Relaxed structures from a DFT study of the aqueous cleavage of the Sn-O bond of Sn(OH)3-OIn(OH)2(H2O) (a cluster model of an oxide of In, Ga, Zn or Sn, such as IGZO or ITO) by HF with H3O⁺; 3 further explicit waters, its parts already together

They can include metastable forms and fragments. Learned potentials proposed many of the starting structures.

The reactants' complex (1 F, 17 H, 1 In, 11 O and 1 Sn atoms, charge +1, singlet), relaxed in B3LYP-D4 in a continuum of water:
31
pbc="F F F"
O 2.654 -1.471 0.831
In 0.927 -0.894 -0.408
O -0.467 -2.331 0.534
O -0.732 -0.45 -1.825
O 0.264 0.566 1.022
Sn -1.717 1.221 1.378
O -3.666 1.663 1.741
O 1.691 -2.385 -1.826
O -1.762 1.643 -0.615
F 3.531 -3.344 -0.513
O -0.885 2.573 2.597
O 0.518 2.759 -1.629
O 2.09 0.689 -1.393
O -2.015 -0.718 1.853
H 1.028 -3.046 -2.086
H -1.127 -1.8 1.092
H -1.24 0.343 -1.473
H -1.373 -1.175 -1.905
H -3.833 2.613 1.629
H 2.473 -2.892 -1.366
H -2.62 2.002 -0.898
H 3.105 -2.289 0.387
H 0.9 1.296 1.1
H -1.574 3.109 3.023
H -0.03 -2.957 1.136
H -0.336 2.447 -1.237
H 0.797 3.51 -1.083
H 2.417 0.443 -2.274
H 1.524 1.523 -1.513
H -2.954 -0.923 1.988
H 2.414 -1.725 1.737

The products' complex (1 F, 17 H, 1 In, 11 O and 1 Sn atoms, charge +1, singlet), relaxed in B3LYP-D4 in a continuum of water:
31
pbc="F F F"
O -1.873 2.441 0.538
In -1.465 0.761 -0.957
O -1.397 -0.448 0.854
O -1.967 1.876 -2.613
O 0.674 1.417 -0.874
Sn 2.251 -1.666 0.436
O 1.955 0.227 1.122
O -3.66 0.171 -0.901
O 3.096 -3.039 1.616
F 4.081 -1.123 -0.261
O 0.383 -2.294 0.977
O -0.834 -1.107 -1.986
O -0.177 1.392 2.433
O 1.607 -1.874 -1.462
H -3.836 -0.71 -0.527
H -1.108 0.115 1.613
H -1.166 2.279 -2.981
H -0.101 1.457 3.396
H 2.803 0.685 1.247
H -4.098 0.184 -1.769
H 4.064 -2.993 1.55
H -1.259 2.328 1.305
H 0.758 2.381 -0.8
H 0.362 -2.639 1.883
H -0.717 -1.21 0.847
H -0.923 -1.044 -2.951
H 0.122 -1.39 -1.804
H 0.674 1.016 2.103
H 1.183 1.029 -0.101
H 2.26 -1.544 -2.101
H -1.69 3.321 0.167

An intermediate (1 F, 17 H, 1 In, 11 O and 1 Sn atoms, charge +1, singlet), relaxed in B3LYP-D4 in a continuum of water:
31
pbc="F F F"
O 0.139 2.374 1.171
In 0.576 1.296 -0.682
O -1.565 1.027 -1
O 0.924 0.069 -2.479
O 0.905 -0.397 0.567
Sn -0.536 -1.356 1.834
O -0.56 0.508 2.749
O 0.426 3.19 -1.849
O -0.199 -2.956 0.568
F 1.053 -1.899 2.99
O -1.824 -2.287 3.117
O 2.747 1.822 -0.661
O -0.133 -2.264 -2.012
O -2.167 -0.724 0.681
H 1.024 3.254 -2.615
H -1.881 0.277 -0.331
H 0.563 -0.87 -2.318
H 1.861 -0.028 -2.716
H -1.403 0.66 3.203
H -0.468 3.362 -2.195
H -0.794 -3.694 0.77
H -0.198 1.677 1.864
H 1.424 -1.068 0.097
H -1.332 -2.719 3.831
H -1.777 0.717 -1.895
H 3.269 1.265 -0.057
H 2.942 2.742 -0.409
H -0.158 -2.545 -1.049
H 0.272 -3.003 -2.491
H -2.576 -1.481 0.234
H -0.551 3.051 1.085

An intermediate (1 F, 17 H, 1 In, 11 O and 1 Sn atoms, charge +1, singlet), relaxed in B3LYP-D4 in a continuum of water:
31
pbc="F F F"
O 2.351 -1.496 -2.8
In 1.045 -1.204 -0.974
O 2.562 -0.459 0.449
O 1.214 -3.162 -0.394
O -0.454 -0.698 0.75
Sn -0.672 1.548 1.772
O -2.637 1.277 1.251
O 0.982 0.852 -1.681
O -0.358 2.295 -0.113
F -0.924 0.375 3.395
O 1.358 1.294 1.885
O -0.827 -1.433 -2.22
O -2.786 -0.763 -0.431
O -0.838 3.231 2.877
H 1.865 1.25 -1.757
H 2.916 -1.157 1.025
H 0.701 -3.726 -0.993
H -3.494 -1.382 -0.199
H -3.177 1.092 2.037
H 0.435 1.467 -1.047
H -1.201 2.524 -0.536
H 2.966 -2.245 -2.726
H -0.282 -1.318 1.483
H 1.645 1.24 2.81
H 2.114 0.231 1.065
H -1.637 -1.156 -1.722
H -0.811 -0.896 -3.031
H -2.915 0.054 0.136
H -1.371 -0.924 0.403
H -0.665 4.017 2.337
H 2.893 -0.728 -3.053
